Relaxed structures from a DFT study of a Ga dangling bond (backed by three As) near the interface of HfO2 on GaAs(110)

They can include metastable forms and reference structures, such as a clean host or a free molecule. Learned potentials proposed many of the starting structures, and made any amorphous part.

A periodic cell (As48Ga48H3Hf39O78, charge +1), relaxed in r2SCAN:
216
Lattice="11.3358 0 0 0 12.0234 0 -0.0142 0.5917 27.5038" pbc="T T T"
Ga 8.204 2.269 0.113
As 1.251 0.108 0.302
As 6.894 4.372 0.288
Ga 2.833 2.049 0.431
As 1.322 4.039 0.43
Ga 8.689 10.378 0.486
Ga 8.496 6.165 0.63
As 7.337 8.322 0.649
Ga 2.657 10.154 0.575
As 1.292 8.08 0.717
Ga 2.623 6.027 0.798
Ga 5.843 0.185 2.195
As 9.816 2.175 2.195
Ga 0.018 0.229 2.4
As 4.298 2.117 2.412
Ga 5.657 4.172 2.412
As 4.311 10.24 2.368
Ga 11.306 4.086 2.455
As 4.32 6.205 2.498
Ga 5.698 8.238 2.497
As 9.95 6.138 2.558
As 9.962 10.251 2.555
Ga 11.251 8.199 2.694
As 7.081 0.167 4.346
Ga 8.515 2.154 4.3
As 1.435 0.209 4.423
Ga 2.918 2.157 4.437
As 7.081 4.144 4.417
As 1.466 4.15 4.404
Ga 2.868 10.236 4.394
Ga 2.855 6.184 4.477
Ga 8.472 6.151 4.499
As 1.469 8.205 4.548
As 7.107 8.194 4.49
Ga 8.497 10.22 4.499
As 9.931 2.176 6.334
Ga 0.023 0.184 6.444
Ga 5.69 0.17 6.362
Ga 0.03 4.169 6.388
Ga 5.685 4.163 6.435
As 4.258 10.203 6.422
As 4.277 2.162 6.467
As 4.283 6.177 6.474
As 9.941 6.174 6.459
Ga 0.017 8.188 6.519
Ga 5.672 8.2 6.463
As 9.95 10.195 6.482
Ga 8.522 2.174 8.346
As 1.464 4.179 8.376
As 7.097 4.17 8.441
Ga 8.515 6.174 8.45
Ga 2.837 10.204 8.429
As 7.119 12.18 8.358
Ga 2.849 2.157 8.458
Ga 2.866 6.185 8.473
As 1.449 8.177 8.504
As 7.109 8.197 8.457
Ga 8.549 10.189 8.488
As 1.416 12.196 8.483
As 9.986 2.189 10.329
Ga 5.684 12.19 10.33
Ga 0.069 4.184 10.354
Ga 5.638 4.163 10.422
As 9.942 6.16 10.443
Ga 5.645 8.226 10.414
As 4.244 2.147 10.474
As 4.269 6.196 10.501
Ga 0.055 8.136 10.518
As 4.21 10.213 10.455
As 10.001 10.154 10.501
Ga 0.036 12.197 10.535
As 7.28 12.194 12.206
Ga 8.525 2.272 12.253
As 1.516 4.142 12.333
As 7.038 4.173 12.421
Ga 8.423 6.164 12.36
As 7.105 8.224 12.41
Ga 2.729 10.196 12.456
Ga 8.608 10.172 12.505
Ga 2.925 2.114 12.57
Ga 2.937 6.126 12.588
As 1.445 8.107 12.566
As 1.373 12.224 12.648
Ga 5.701 12.108 13.946
Ga 5.376 8.154 14.087
As 10.031 2.345 14.213
Ga 0.004 4.504 14.168
As 9.675 6.24 14.421
Ga 11.177 8.199 14.428
As 4.161 10.228 14.403
Ga 5.725 4.117 14.504
As 4.337 2.045 14.57
Ga 11.133 12.237 14.646
As 4.266 6.115 14.737
As 9.801 10.202 14.682
H 8.979 2.4 15.3
O 1.196 5.103 15.41
O 6.491 11.659 15.604
O 7.014 4.138 15.952
O 0.388 8.032 16.323
O 0.079 0.728 16.521
Hf 4.372 11.94 16.647
Hf 8.31 5.635 16.739
Hf 1.542 6.272 16.854
O 8.614 7.936 17.193
O 9.041 3.835 17.319
Hf 10.223 9.082 17.341
O 6.501 6.366 17.376
Hf 7.244 11.641 17.398
O 3.081 1.2 17.483
O 5.843 1.207 17.468
O 2.735 10.762 17.479
Hf 6.921 2.883 17.627
O 3.229 7.498 17.62
O 8.515 1.334 17.679
Hf 10.382 2.353 17.664
O 2.881 4.937 17.714
O 5.087 3.805 17.844
O 5.377 10.508 17.773
O 8.985 10.686 17.819
O 0.191 5.525 18.032
Hf 4.634 5.955 18.029
Hf 1.286 12.196 18.07
O 1.074 2.477 18.206
Hf 3.201 3.036 18.392
Hf 3.696 9.301 18.488
O 8.686 5.978 18.736
O 0.07 10.421 18.678
Hf 7.4 7.598 18.937
O 10.604 7.946 19.048
O 10.797 0.942 19.136
O 5.266 7.774 19.233
O 7.241 11.808 19.495
Hf 10.525 5.941 19.644
Hf 9.317 11.703 19.631
O 7.15 3.231 19.659
O 10.406 3.468 19.677
O 2.147 9.07 19.863
O 7.696 9.301 19.879
O 1.921 0.683 19.992
O 4.336 2.154 20.037
O 4.929 5.244 19.976
O 2.244 3.761 20.055
O 4.197 10.377 20.222
Hf 0.157 9.149 20.378
Hf 0.713 2.418 20.45
Hf 6.27 10.49 20.66
O 7.239 6.843 20.833
Hf 8.767 3.4 20.943
O 8.922 1.257 20.986
Hf 5.523 3.458 20.975
O 0.659 6.402 21.024
O 10.135 10.602 21.096
Hf 3.482 0.598 21.248
O 9.394 5.294 21.224
Hf 5.25 6.794 21.285
O 3.279 7.072 21.444
Hf 2.248 5.177 21.56
O 5.418 12.115 21.616
O 10.034 8.041 21.689
Hf 3.118 9.17 21.75
O 5.287 8.83 21.88
O 0.151 1.29 22.095
O 0.872 3.709 22.115
O 7.21 4.348 22.121
O 4.103 4.302 22.236
O 1.133 8.922 22.235
O 7.529 10.861 22.343
O 2.882 1.885 22.579
Hf 8.17 6.273 22.588
O 3.048 11.068 22.575
O 5.92 2.325 22.71
Hf 9.19 9.58 22.752
Hf 9.655 0.9 22.884
O 9.313 3 22.864
Hf 0.19 7.255 23.075
O 5.866 6.51 23.195
O 7.735 8.274 23.348
O 1.765 5.896 23.38
Hf 6.247 12.281 23.414
O 9.984 6.052 23.617
Hf 0.927 2.431 23.757
O 10.022 11.146 23.811
Hf 5.794 8.657 23.924
O 3.528 8.812 23.936
Hf 4.213 3.055 23.962
Hf 7.589 3.193 24.021
O 7.898 1.145 24.058
O 10.251 8.602 24.19
O 5.526 10.61 24.305
O 4.578 0.969 24.491
O 7.802 5.335 24.49
O 10.699 1.455 24.627
Hf 3.399 11.399 24.566
O 1.708 12.46 24.669
O 2.416 3.224 24.837
O 3.998 5.053 24.783
O 0.172 4.227 24.896
O 5.908 3.538 25.021
Hf 5.808 5.689 25.215
O 0.879 7.281 25.171
Hf 2.025 5.261 25.294
O 0.959 9.883 25.329
Hf 9.806 5.094 25.385
Hf 11.299 11.677 25.409
O 5.675 7.63 25.574
Hf 2.551 8.543 25.668
O 8.806 3.377 25.788
Hf 10.73 8.581 26.098
O 3.417 10.318 26.311
O 3.111 6.773 26.423
O 9.736 6.79 26.571
O 10.01 10.434 26.61
H 3.879 2.622 26.785
H 6.419 8.889 26.959
As 7.031 0.705 27.497

A periodic cell (As48Ga48H3Hf39O78, charge +1), relaxed in HSE06:
216
Lattice="11.3358 0 0 0 12.0234 0 -0.0142 0.5917 27.5038" pbc="T T T"
As 7.051 0.11 -0.001
Ga 8.21 2.268 0.116
As 1.253 0.106 0.308
As 6.903 4.371 0.291
Ga 2.837 2.045 0.435
As 1.331 4.035 0.439
Ga 8.695 10.374 0.483
Ga 8.507 6.162 0.636
Ga 2.662 10.154 0.577
As 1.296 8.078 0.725
As 7.34 8.316 0.654
Ga 2.631 6.024 0.801
Ga 5.851 0.184 2.197
As 9.817 2.174 2.195
Ga 0.019 0.228 2.404
As 4.304 2.114 2.416
Ga 5.662 4.17 2.414
As 4.315 10.24 2.374
Ga 11.312 4.082 2.46
As 4.326 6.205 2.503
Ga 5.703 8.238 2.503
As 9.959 6.136 2.566
As 9.963 10.249 2.556
Ga 11.254 8.199 2.704
As 7.086 0.167 4.349
Ga 8.521 2.153 4.302
As 1.438 0.209 4.427
Ga 2.925 2.156 4.44
As 1.472 4.148 4.408
As 7.086 4.144 4.419
Ga 2.873 10.237 4.398
Ga 2.861 6.182 4.48
Ga 8.477 6.15 4.504
As 7.113 8.193 4.495
Ga 8.502 10.22 4.504
As 1.477 8.206 4.554
As 9.936 2.177 6.337
Ga 0.029 0.185 6.448
Ga 5.696 0.17 6.366
Ga 0.036 4.169 6.392
Ga 5.691 4.163 6.439
As 4.263 10.205 6.426
As 4.282 2.163 6.472
As 4.289 6.178 6.478
As 9.947 6.175 6.464
Ga 0.024 8.189 6.524
Ga 5.677 8.201 6.467
As 9.956 10.196 6.486
Ga 8.528 2.176 8.349
As 1.471 4.181 8.379
As 7.102 4.172 8.446
Ga 2.844 10.207 8.434
As 7.125 12.181 8.362
Ga 2.855 2.158 8.463
Ga 2.874 6.187 8.478
Ga 8.521 6.176 8.454
As 1.456 8.179 8.509
As 7.116 8.2 8.461
Ga 8.556 10.191 8.494
As 1.42 12.198 8.489
As 9.992 2.193 10.331
Ga 5.69 12.191 10.334
Ga 0.077 4.187 10.358
Ga 5.643 4.166 10.427
As 9.949 6.163 10.447
Ga 5.653 8.231 10.418
As 4.25 2.149 10.48
As 4.276 6.201 10.507
Ga 0.063 8.138 10.523
As 4.215 10.217 10.463
As 10.009 10.155 10.507
Ga 0.041 12.2 10.541
As 7.294 12.195 12.204
Ga 8.53 2.278 12.254
As 1.526 4.146 12.335
As 7.042 4.176 12.429
Ga 8.43 6.165 12.363
As 7.113 8.227 12.412
Ga 2.733 10.201 12.463
Ga 8.618 10.172 12.511
Ga 2.93 2.115 12.574
Ga 2.945 6.129 12.593
As 1.452 8.11 12.573
As 1.374 12.229 12.656
Ga 5.717 12.106 13.948
Ga 5.377 8.157 14.085
As 10.039 2.358 14.211
Ga 0.018 4.515 14.172
As 9.684 6.249 14.422
Ga 11.189 8.207 14.437
As 4.17 10.237 14.405
Ga 5.733 4.117 14.515
As 4.35 2.04 14.568
As 4.271 6.115 14.74
As 9.812 10.21 14.685
Ga 11.139 12.25 14.653
H 8.994 2.419 15.306
O 1.193 5.108 15.426
O 6.48 11.662 15.618
O 7.012 4.142 15.968
O 0.391 8.041 16.329
O 0.083 0.746 16.525
Hf 8.312 5.636 16.744
Hf 4.374 11.952 16.651
Hf 1.552 6.282 16.86
O 8.615 7.936 17.196
O 9.038 3.834 17.326
Hf 10.22 9.084 17.348
O 6.508 6.367 17.388
Hf 7.24 11.642 17.41
O 3.081 1.216 17.483
O 5.849 1.209 17.477
O 2.74 10.78 17.487
Hf 6.922 2.885 17.64
O 3.237 7.504 17.628
O 8.517 1.336 17.69
Hf 10.382 2.358 17.671
O 2.892 4.944 17.713
O 5.372 10.516 17.777
O 8.981 10.686 17.823
O 5.091 3.809 17.863
Hf 4.639 5.958 18.037
O 0.209 5.551 18.052
Hf 1.292 12.216 18.075
O 1.075 2.482 18.216
Hf 3.201 3.045 18.401
Hf 3.694 9.312 18.493
O 8.695 5.982 18.734
O 0.059 10.434 18.684
Hf 7.404 7.595 18.939
O 10.806 0.952 19.136
O 10.604 7.958 19.059
O 5.268 7.768 19.237
O 7.253 11.805 19.501
Hf 9.326 11.713 19.628
O 7.151 3.231 19.672
O 10.407 3.473 19.682
Hf 10.529 5.952 19.654
O 2.148 9.088 19.87
O 7.677 9.298 19.875
O 1.929 0.7 19.996
O 4.332 2.166 20.048
O 4.924 5.249 19.988
O 2.241 3.773 20.057
O 4.205 10.37 20.225
Hf 0.156 9.164 20.385
Hf 0.715 2.428 20.452
Hf 6.273 10.493 20.667
O 7.239 6.842 20.835
Hf 8.768 3.404 20.947
O 8.935 1.262 20.99
Hf 5.522 3.467 20.985
O 0.659 6.396 21.038
O 10.127 10.607 21.097
O 9.388 5.3 21.226
Hf 3.486 0.609 21.257
Hf 5.253 6.809 21.28
O 3.283 7.079 21.451
Hf 2.254 5.179 21.574
O 5.419 12.121 21.618
O 10.046 8.057 21.693
Hf 3.117 9.175 21.756
O 5.283 8.835 21.889
O 0.154 1.302 22.097
O 0.889 3.706 22.122
O 7.211 4.344 22.125
O 4.103 4.297 22.247
O 1.135 8.925 22.235
O 7.523 10.857 22.349
O 2.886 1.886 22.594
Hf 8.164 6.273 22.593
O 3.051 11.075 22.569
O 5.919 2.329 22.72
Hf 9.193 9.586 22.758
Hf 9.663 0.912 22.891
O 9.307 3.003 22.867
Hf 0.188 7.259 23.076
O 5.872 6.519 23.193
O 7.738 8.277 23.346
O 1.766 5.907 23.386
Hf 6.249 12.285 23.415
O 9.977 6.064 23.622
Hf 0.944 2.424 23.758
O 10.021 11.155 23.811
Hf 5.799 8.661 23.925
O 3.526 8.847 23.949
Hf 4.216 3.052 23.974
Hf 7.59 3.194 24.028
O 7.9 1.149 24.054
O 10.252 8.608 24.192
O 5.53 10.615 24.307
O 4.582 0.963 24.489
O 7.802 5.332 24.49
O 10.713 1.454 24.625
Hf 3.409 11.387 24.564
O 1.714 12.445 24.673
O 2.418 3.23 24.844
O 3.999 5.051 24.79
O 0.176 4.24 24.903
O 5.911 3.547 25.024
Hf 5.807 5.691 25.212
O 0.878 7.288 25.174
Hf 2.024 5.262 25.296
O 0.954 9.879 25.343
Hf 9.808 5.099 25.384
Hf 11.304 11.675 25.411
O 5.682 7.632 25.569
Hf 2.545 8.546 25.679
O 8.808 3.384 25.793
Hf 10.732 8.58 26.098
O 3.413 10.32 26.316
O 3.105 6.775 26.424
O 9.738 6.789 26.575
O 10.01 10.435 26.608
H 3.889 2.614 26.788
H 6.425 8.855 26.964

A periodic cell (As48Ga48H3Hf39O78, net moment 1 μB), relaxed in HSE06:
216
Lattice="11.3358 0 0 0 12.0234 0 -0.0142 0.5917 27.5038" pbc="T T T"
As 7.051 0.11 -0.002
Ga 8.211 2.27 0.107
As 1.251 0.105 0.304
As 6.901 4.372 0.284
Ga 2.837 2.044 0.435
As 1.332 4.036 0.435
Ga 8.695 10.371 0.477
Ga 8.509 6.16 0.632
As 7.338 8.312 0.648
Ga 2.66 10.153 0.574
As 1.292 8.077 0.719
Ga 2.631 6.026 0.797
Ga 5.853 0.183 2.2
As 9.816 2.175 2.192
Ga 0.019 0.228 2.403
As 4.304 2.114 2.416
Ga 5.663 4.171 2.412
As 4.313 10.24 2.373
Ga 11.314 4.081 2.46
As 4.324 6.205 2.503
Ga 5.703 8.237 2.502
As 9.959 6.135 2.564
As 9.961 10.248 2.553
Ga 11.255 8.199 2.704
Ga 8.521 2.154 4.305
As 1.436 0.209 4.427
As 7.085 0.166 4.351
Ga 2.926 2.155 4.445
As 1.471 4.147 4.409
As 7.084 4.144 4.42
Ga 2.874 10.237 4.405
Ga 2.862 6.181 4.489
Ga 8.478 6.151 4.506
As 7.11 8.193 4.494
Ga 8.503 10.218 4.507
As 1.475 8.205 4.555
As 9.934 2.177 6.34
Ga 5.696 0.168 6.374
Ga 0.036 4.17 6.399
Ga 5.691 4.165 6.448
As 4.259 10.204 6.434
Ga 0.028 0.185 6.455
As 4.281 2.162 6.476
As 4.286 6.178 6.487
As 9.945 6.175 6.465
Ga 0.025 8.188 6.532
Ga 5.68 8.2 6.476
As 9.954 10.196 6.488
Ga 8.521 2.176 8.356
As 1.468 4.182 8.386
As 7.122 12.178 8.367
Ga 2.854 2.159 8.475
As 7.099 4.175 8.454
Ga 2.878 6.185 8.503
Ga 8.519 6.182 8.462
As 1.458 8.178 8.515
As 7.105 8.198 8.469
Ga 2.845 10.208 8.455
Ga 8.554 10.182 8.502
As 1.417 12.199 8.494
As 9.982 2.195 10.335
Ga 5.684 12.185 10.345
Ga 0.07 4.189 10.369
Ga 5.637 4.172 10.445
As 4.247 2.149 10.488
As 4.272 6.205 10.531
As 9.945 6.166 10.453
Ga 0.068 8.136 10.538
Ga 5.661 8.232 10.458
As 4.211 10.212 10.481
As 10.01 10.153 10.509
Ga 0.033 12.202 10.551
As 7.292 12.179 12.205
Ga 8.5 2.277 12.252
As 1.527 4.16 12.334
As 7.034 4.191 12.443
Ga 8.397 6.209 12.355
As 7.045 8.226 12.463
Ga 8.585 10.119 12.495
Ga 2.76 10.198 12.516
Ga 2.913 2.121 12.585
As 1.468 8.108 12.581
Ga 2.978 6.134 12.657
As 1.374 12.221 12.652
Ga 5.695 12.084 13.937
As 10.021 2.345 14.201
Ga -0.001 4.502 14.156
As 9.677 6.245 14.406
Ga 11.185 8.2 14.424
As 4.19 10.216 14.44
Ga 5.695 4.146 14.529
As 4.359 2.043 14.557
Ga 5.701 8.209 14.56
Ga 11.129 12.24 14.635
As 9.802 10.199 14.677
As 4.297 6.155 14.77
H 8.979 2.4 15.298
O 1.154 5.061 15.443
O 6.494 11.692 15.608
O 7.012 4.136 15.966
O 0.392 8.03 16.322
O 0.076 0.748 16.517
Hf 4.365 11.959 16.62
Hf 8.312 5.632 16.725
Hf 1.559 6.271 16.833
O 8.628 7.93 17.199
O 9.051 3.837 17.309
Hf 10.221 9.085 17.327
O 6.519 6.33 17.424
Hf 7.225 11.632 17.398
O 3.073 1.221 17.466
O 5.853 1.213 17.472
O 2.733 10.786 17.485
Hf 6.919 2.884 17.63
O 3.228 7.509 17.632
O 8.526 1.333 17.707
Hf 10.381 2.354 17.651
O 2.884 4.939 17.72
O 5.369 10.531 17.774
O 8.973 10.681 17.817
O 5.087 3.802 17.864
Hf 4.628 5.961 18.008
O 0.234 5.563 18.062
Hf 1.292 12.223 18.061
O 1.074 2.486 18.211
Hf 3.202 3.044 18.391
Hf 3.697 9.32 18.473
O 8.711 5.98 18.725
O 0.054 10.444 18.674
Hf 7.411 7.587 18.921
O 10.813 0.961 19.134
O 10.612 7.966 19.054
O 5.267 7.769 19.23
O 7.253 11.808 19.501
Hf 10.534 5.959 19.643
Hf 9.325 11.723 19.602
O 7.15 3.238 19.667
O 10.409 3.48 19.677
O 2.146 9.096 19.862
O 7.666 9.29 19.875
O 1.931 0.701 19.988
O 4.334 2.162 20.048
O 4.905 5.248 19.986
O 2.244 3.767 20.057
O 4.202 10.375 20.215
Hf 0.713 2.43 20.438
Hf 0.154 9.179 20.369
Hf 6.272 10.496 20.652
O 7.24 6.834 20.823
Hf 8.77 3.408 20.934
O 8.936 1.269 20.981
Hf 5.519 3.473 20.973
O 0.659 6.391 21.046
O 10.118 10.617 21.084
Hf 3.486 0.608 21.247
O 9.39 5.303 21.222
Hf 5.252 6.82 21.253
O 3.282 7.081 21.451
Hf 2.259 5.176 21.565
O 5.416 12.119 21.617
O 10.047 8.062 21.682
Hf 3.114 9.177 21.74
O 5.278 8.841 21.881
O 0.157 1.3 22.088
O 0.893 3.704 22.119
O 7.21 4.343 22.12
O 4.098 4.285 22.25
O 1.132 8.93 22.226
O 7.52 10.858 22.345
O 2.886 1.878 22.596
Hf 8.163 6.272 22.579
O 3.049 11.074 22.563
O 5.922 2.328 22.716
Hf 9.191 9.589 22.742
Hf 9.664 0.913 22.875
O 9.309 3.004 22.859
Hf 0.19 7.259 23.059
O 5.868 6.521 23.176
O 7.737 8.278 23.334
O 1.77 5.907 23.381
Hf 6.252 12.282 23.408
O 9.977 6.069 23.616
Hf 0.95 2.42 23.746
O 10.023 11.156 23.8
Hf 5.798 8.66 23.911
O 3.524 8.852 23.947
O 7.904 1.149 24.045
Hf 4.217 3.048 23.968
Hf 7.588 3.193 24.012
O 10.249 8.611 24.181
O 5.532 10.613 24.304
O 4.585 0.959 24.487
O 7.802 5.331 24.479
O 10.716 1.455 24.615
Hf 3.413 11.382 24.556
O 1.715 12.439 24.67
O 2.418 3.229 24.84
O 3.999 5.05 24.787
O 0.176 4.242 24.899
O 5.912 3.548 25.017
Hf 5.808 5.693 25.194
O 0.877 7.289 25.166
Hf 2.024 5.261 25.287
O 0.951 9.878 25.338
Hf 9.807 5.099 25.372
Hf 11.302 11.676 25.4
O 5.686 7.632 25.558
Hf 2.542 8.546 25.672
O 8.808 3.385 25.786
Hf 10.729 8.579 26.084
O 3.41 10.32 26.312
O 3.103 6.776 26.419
O 9.737 6.787 26.567
O 10.007 10.435 26.599
H 3.887 2.612 26.787
H 6.426 8.839 26.956

A periodic cell (As48Ga48H3Hf39O78, charge -1), relaxed in HSE06:
216
Lattice="11.3358 0 0 0 12.0234 0 -0.0142 0.5917 27.5038" pbc="T T T"
As 7.053 0.111 -0.001
Ga 8.211 2.274 0.097
As 1.249 0.104 0.3
As 6.897 4.374 0.275
Ga 2.837 2.043 0.434
As 1.334 4.036 0.434
Ga 8.698 10.37 0.473
Ga 8.51 6.157 0.626
As 7.338 8.312 0.645
Ga 2.658 10.151 0.569
As 1.287 8.076 0.714
Ga 2.631 6.028 0.793
Ga 5.854 0.183 2.202
As 9.814 2.177 2.189
Ga 0.02 0.229 2.401
As 4.304 2.115 2.416
Ga 5.665 4.173 2.41
As 4.311 10.24 2.37
Ga 11.316 4.082 2.46
As 4.322 6.207 2.503
Ga 5.704 8.239 2.503
As 9.957 6.135 2.561
As 9.961 10.248 2.551
Ga 11.257 8.198 2.703
Ga 8.522 2.157 4.307
As 1.434 0.211 4.426
As 7.084 0.168 4.353
Ga 2.926 2.157 4.449
As 1.469 4.15 4.412
As 7.081 4.146 4.421
Ga 2.875 10.239 4.41
Ga 2.863 6.184 4.497
Ga 8.478 6.153 4.508
As 7.107 8.195 4.497
Ga 8.503 10.219 4.51
As 1.474 8.207 4.557
As 9.931 2.181 6.342
Ga 5.695 0.169 6.382
Ga 0.036 4.173 6.408
As 4.256 10.206 6.439
Ga 0.027 0.188 6.46
As 4.279 2.166 6.48
Ga 5.689 4.17 6.455
As 4.282 6.181 6.498
As 9.942 6.177 6.468
Ga 0.025 8.19 6.54
Ga 5.681 8.203 6.49
As 9.952 10.198 6.49
Ga 8.513 2.182 8.362
As 1.464 4.187 8.393
As 7.119 12.179 8.372
Ga 2.851 2.164 8.485
As 7.092 4.182 8.461
Ga 2.882 6.189 8.531
Ga 8.517 6.19 8.472
As 1.457 8.18 8.521
As 7.096 8.2 8.487
Ga 2.846 10.211 8.473
Ga 8.55 10.18 8.511
As 1.413 12.203 8.495
As 9.97 2.204 10.338
Ga 0.063 4.198 10.382
Ga 5.674 12.183 10.355
As 4.243 2.153 10.495
Ga 5.629 4.182 10.464
As 9.935 6.175 10.463
Ga 5.678 8.234 10.513
As 4.207 10.209 10.496
As 10.009 10.156 10.511
As 4.266 6.213 10.563
Ga 0.069 8.138 10.55
Ga 0.021 12.21 10.553
Ga 8.472 2.28 12.25
As 7.287 12.17 12.204
As 1.528 4.174 12.338
Ga 8.357 6.253 12.353
As 7.025 4.205 12.457
Ga 8.55 10.076 12.479
Ga 2.902 2.13 12.599
As 1.478 8.111 12.586
As 6.974 8.23 12.559
Ga 2.768 10.211 12.558
As 1.367 12.225 12.642
Ga 3.002 6.137 12.735
Ga 5.668 12.072 13.921
Ga 11.313 4.484 14.143
As 10.002 2.329 14.194
As 9.67 6.238 14.391
Ga 11.178 8.193 14.411
Ga 5.658 4.18 14.546
As 4.195 10.207 14.463
As 4.367 2.053 14.551
Ga 11.121 12.225 14.616
As 9.79 10.189 14.671
As 4.364 6.232 14.799
Ga 6.004 8.335 15.015
H 8.966 2.381 15.298
O 1.11 5.008 15.463
O 6.497 11.717 15.594
O 7.02 4.122 15.963
O 0.401 8.019 16.31
O 0.071 0.746 16.509
Hf 4.352 11.965 16.589
Hf 8.324 5.618 16.715
Hf 1.569 6.256 16.801
O 8.666 7.902 17.203
O 9.072 3.833 17.294
Hf 10.234 9.078 17.311
Hf 7.207 11.607 17.381
O 3.065 1.224 17.454
O 5.859 1.21 17.466
O 6.54 6.265 17.471
O 2.72 10.786 17.479
Hf 10.383 2.341 17.627
Hf 6.915 2.877 17.619
O 3.218 7.511 17.637
O 8.537 1.32 17.717
O 2.879 4.931 17.718
O 5.356 10.554 17.78
O 8.965 10.664 17.809
O 5.083 3.79 17.861
Hf 4.619 5.962 17.97
O 0.264 5.578 18.073
Hf 1.293 12.226 18.05
O 1.073 2.487 18.205
Hf 3.202 3.042 18.38
Hf 3.696 9.325 18.454
O 8.733 5.971 18.724
O 0.05 10.453 18.667
Hf 7.422 7.578 18.898
O 10.819 0.966 19.131
O 10.629 7.97 19.054
O 5.268 7.766 19.217
O 7.254 11.807 19.494
Hf 10.547 5.961 19.636
Hf 9.322 11.73 19.57
O 7.15 3.24 19.661
O 10.414 3.487 19.675
O 2.144 9.102 19.856
O 7.655 9.28 19.872
O 1.932 0.699 19.981
O 4.335 2.157 20.049
O 4.883 5.242 19.985
O 2.246 3.761 20.054
O 4.197 10.376 20.207
Hf 0.711 2.431 20.423
Hf 0.153 9.194 20.359
Hf 6.27 10.495 20.633
O 7.243 6.826 20.807
Hf 8.773 3.411 20.918
O 8.934 1.275 20.969
Hf 5.518 3.477 20.959
O 0.662 6.384 21.057
O 10.106 10.627 21.071
Hf 3.486 0.604 21.237
O 9.394 5.303 21.223
Hf 5.254 6.829 21.218
O 3.283 7.082 21.451
Hf 2.268 5.172 21.558
O 5.414 12.115 21.611
O 10.049 8.066 21.672
Hf 3.111 9.177 21.725
O 5.274 8.845 21.871
O 0.161 1.296 22.078
O 0.901 3.7 22.116
O 7.209 4.34 22.111
O 1.13 8.934 22.221
O 4.094 4.268 22.253
O 7.517 10.856 22.338
O 2.887 1.865 22.599
Hf 8.161 6.269 22.563
O 3.049 11.07 22.556
O 5.925 2.323 22.712
Hf 9.189 9.591 22.726
O 9.31 3.002 22.848
Hf 9.666 0.912 22.855
Hf 0.193 7.257 23.044
O 5.864 6.52 23.156
O 7.737 8.277 23.321
O 1.775 5.906 23.378
Hf 6.255 12.277 23.397
O 9.976 6.074 23.61
Hf 0.956 2.413 23.733
O 10.024 11.155 23.787
Hf 5.799 8.656 23.894
O 3.522 8.857 23.945
O 7.907 1.145 24.035
Hf 4.218 3.038 23.963
Hf 7.586 3.187 23.994
O 10.244 8.612 24.172
O 5.536 10.608 24.299
O 4.589 0.951 24.485
O 7.802 5.326 24.465
Hf 3.417 11.374 24.546
O 10.719 1.453 24.603
O 1.717 12.429 24.666
O 2.418 3.223 24.837
O 3.999 5.045 24.785
O 0.176 4.242 24.895
O 5.915 3.545 25.01
Hf 5.81 5.691 25.171
O 0.874 7.288 25.159
Hf 2.023 5.257 25.279
O 0.947 9.875 25.334
Hf 9.804 5.098 25.36
Hf 11.299 11.675 25.387
O 5.688 7.627 25.543
Hf 2.539 8.544 25.664
O 8.806 3.384 25.779
Hf 10.725 8.578 26.07
O 3.407 10.317 26.308
O 3.1 6.776 26.414
O 9.734 6.784 26.56
O 10.004 10.435 26.591
H 3.887 2.609 26.786
H 6.428 8.847 26.95
